Relaxed crystal structures

Mn4CoGa (P42/mmc), relaxed in r2SCAN:
{"group": "P4_2/mmc", "cell": {"a": 6.128, "c": 8.61}, "sites": [["Co", "4j", 0.2509, 0, 0], ["Ga", "4m", 0.2518, 0.5, 0], ["Mn", "8o", 0, 0.2399, 0.1645], ["Mn", "8p", 0.5, 0.2391, 0.1667]]}

Mn4CoGe (P42/mmc), relaxed in r2SCAN:
{"group": "P4_2/mmc", "cell": {"a": 6.217, "c": 8.497}, "sites": [["Co", "4j", 0.2521, 0, 0], ["Ge", "4m", 0.2532, 0.5, 0], ["Mn", "8o", 0, 0.2372, 0.1645], ["Mn", "8p", 0.5, 0.2367, 0.1683]]}

Mn4CoAu (P42/mmc), relaxed in r2SCAN:
{"group": "P4_2/mmc", "cell": {"a": 6.278, "c": 8.784}, "sites": [["Co", "4j", 0.2498, 0, 0], ["Au", "4m", 0.2539, 0.5, 0], ["Mn", "8o", 0, 0.2333, 0.1641], ["Mn", "8p", 0.5, 0.231, 0.1674]]}

Mn2CoGa (P42/mnm), relaxed in r2SCAN:
{"group": "P4_2/mnm", "cell": {"a": 8.266, "c": 3.059}, "sites": [["Co", "4f", 0.1247, 0.1247, 0], ["Ga", "4f", 0.3823, 0.3823, 0], ["Mn", "8i", 0.3788, 0.8669, 0]]}

Mn2CoAl (P42/mnm), relaxed in r2SCAN:
{"group": "P4_2/mnm", "cell": {"a": 8.301, "c": 3.024}, "sites": [["Co", "4f", 0.1256, 0.1256, 0], ["Al", "4f", 0.3846, 0.3846, 0], ["Mn", "8i", 0.3802, 0.8665, 0]]}

MnCoAl (P42/mnm), relaxed in r2SCAN:
{"group": "P4_2/mnm", "cell": {"a": 12.329, "c": 2.985}, "sites": [["Co", "4f", 0.0821, 0.0821, 0], ["Co", "8i", 0.2503, 0.9174, 0], ["Al", "4f", 0.4173, 0.4173, 0], ["Al", "8i", 0.4243, 0.7408, 0], ["Mn", "4f", 0.2565, 0.2565, 0], ["Mn", "8i", 0.4191, 0.0879, 0]]}

Mn2CoBe (P42/mnm), relaxed in r2SCAN:
{"group": "P4_2/mnm", "cell": {"a": 7.938, "c": 2.884}, "sites": [["Co", "4f", 0.1208, 0.1208, 0], ["Be", "4f", 0.3991, 0.3991, 0], ["Mn", "8i", 0.3612, 0.8729, 0]]}

Mn2CoZn (P42/mnm), relaxed in r2SCAN:
{"group": "P4_2/mnm", "cell": {"a": 8.238, "c": 3.049}, "sites": [["Co", "4f", 0.1318, 0.1318, 0], ["Zn", "4f", 0.3876, 0.3876, 0], ["Mn", "8i", 0.3721, 0.8694, 0]]}

Mn5Co2Al (Pmn21), relaxed in r2SCAN:
{"group": "Pmn2_1", "cell": {"a": 3.024, "b": 8.306, "c": 8.3}, "sites": [["Co", "2a", 0, 0.8757, 0.126], ["Co", "2a", 0, 0.619, 0.8709], ["Al", "2a", 0, 0.1453, 0.3878], ["Mn", "2a", 0, 0.3727, 0.6169], ["Mn", "2a", 0, 0.6229, 0.3693], ["Mn", "2a", 0, 0.883, 0.6232], ["Mn", "2a", 0, 0.12, 0.8663], ["Mn", "2a", 0, 0.3745, 0.1272]]}

Mn3Co (P42/mnm), relaxed in r2SCAN:
{"group": "P4_2/mnm", "cell": {"a": 8.27, "c": 3.041}, "sites": [["Co", "4f", 0.1275, 0.1275, 0], ["Mn", "4f", 0.3832, 0.3832, 0], ["Mn", "8i", 0.3709, 0.8725, 0]]}

Mn5Co2Al (P4/nmm), relaxed in r2SCAN:
{"group": "P4/nmm", "origin": 2, "cell": {"a": 4.242, "c": 11.509}, "sites": [["Mn", "2a", 0.75, 0.25, 0], ["Co", "2c", 0.25, 0.25, 0.1265], ["Al", "2c", 0.25, 0.25, 0.8762], ["Mn", "4f", 0.75, 0.25, 0.2538], ["Mn", "2c", 0.25, 0.25, 0.3811], ["Mn", "2c", 0.25, 0.25, 0.6181], ["Co", "2b", 0.75, 0.25, 0.5]]}

Mn5Co2Al (P4/mmm), relaxed in r2SCAN:
{"group": "P4/mmm", "cell": {"a": 4.227, "c": 5.872}, "sites": [["Al", "1a", 0, 0, 0], ["Mn", "1c", 0.5, 0.5, 0], ["Mn", "4i", 0, 0.5, 0.268], ["Co", "1b", 0, 0, 0.5], ["Co", "1d", 0.5, 0.5, 0.5]]}
